Relaxed crystal structures

Sc27WIn6Al20 (Pm-3m), relaxed in PBEsol:
{"group": "Pm-3m", "cell": {"a": 10.143}, "sites": [["W", "1a", 0, 0, 0], ["In", "6e", 0.3286, 0, 0], ["Al", "12i", 0, 0.3374, 0.3374], ["Al", "8g", 0.3339, 0.3339, 0.3339], ["Sc", "8g", 0.1674, 0.1674, 0.1674], ["Sc", "12j", 0.5, 0.1703, 0.1703], ["Sc", "6f", 0.1708, 0.5, 0.5], ["Sc", "1b", 0.5, 0.5, 0.5]]}
